Crystal record: SrPbHf2S2O4 (Cm)

This crystal was derived from SrPbHf2O6 (Imm2; itself a constructed crystal) by replacing 33.3% of the O by S in an ordered pattern.

The DFT code relaxed the cell in PBEsol, with the DFT code's soft PAW datasets, plane waves to 420 eV, Gaussian smearing of 0.02 eV. That geometry also served for the hybrid HSE06 and the hybrid DD-r2SCANH.

Computing times, on virtual CPUs of a shared AMD EPYC server
Method | k-points | One run
PBEsol | 7×7×7 | 2 min on 1 CPU
HSE06 | 4×4×4 | 74 s on 2 CPUs
DD-r2SCANH | 4×4×4 | 82 s on 2 CPUs
One run is the wall time to compute the 10-atom cell from scratch, at fixed geometry with those k-points, plus any analysis of its bands, orbitals and charges, which differs between methods. One run of DD-r2SCANH leaves out the run for its permittivity.

The cell's proportions changed by 25% as it relaxed. Spin-orbit coupling is left out of the properties listed below, though the crystal holds Pb. The formation energy's elemental references include the S8 molecule. A static permittivity above about 25 can be sensitive to the pseudopotential for Hf. Programs then differ by 10 to 40%, and two that agree can share an error. DD-r2SCANH is a dielectric-dependent global hybrid on r2SCAN, whose share of exact exchange is 1/ε∞. By the cell's electronic permittivity in r2SCAN, 1/ε∞ is 16.6%.

data_SrPbHf2S2O4
_symmetry_space_group_name_H-M 'Cm'
_symmetry_Int_Tables_number 8
_cell_length_a 8.195
_cell_length_b 8.106
_cell_length_c 6.389
_cell_angle_alpha 90
_cell_angle_beta 127.28
_cell_angle_gamma 90
loop_
_atom_site_label
_atom_site_fract_x
_atom_site_fract_y
_atom_site_fract_z
O1 0.9909 0 0.4157
O2 0.507 0 0.5539
S1 0.2426 0.2114 0.004
O3 0.2572 0.2959 0.5157
Sr1 0.9163 0 0.9205
Hf1 0.0004 0.2493 0.5056
Pb1 0.5855 0 0.1319

Band gap (eV): PBEsol gives 2.04, HSE06 gives 2.98, DD-r2SCANH gives 3.41
Formation energy (eV/atom): PBEsol gives −2.461
Volume per atom (Å³): PBEsol gives 16.88
Mean static permittivity: PBEsol gives 47.1

In PBEsol the gap is indirect; the valence edge is mainly S p and Pb s; the conduction edge is mainly Hf d. r2SCAN in a DFT program has no result, as its relaxation didn't settle in 14 steps.

At 0 K, PBEsol finds no imaginary vibration at the zone centre.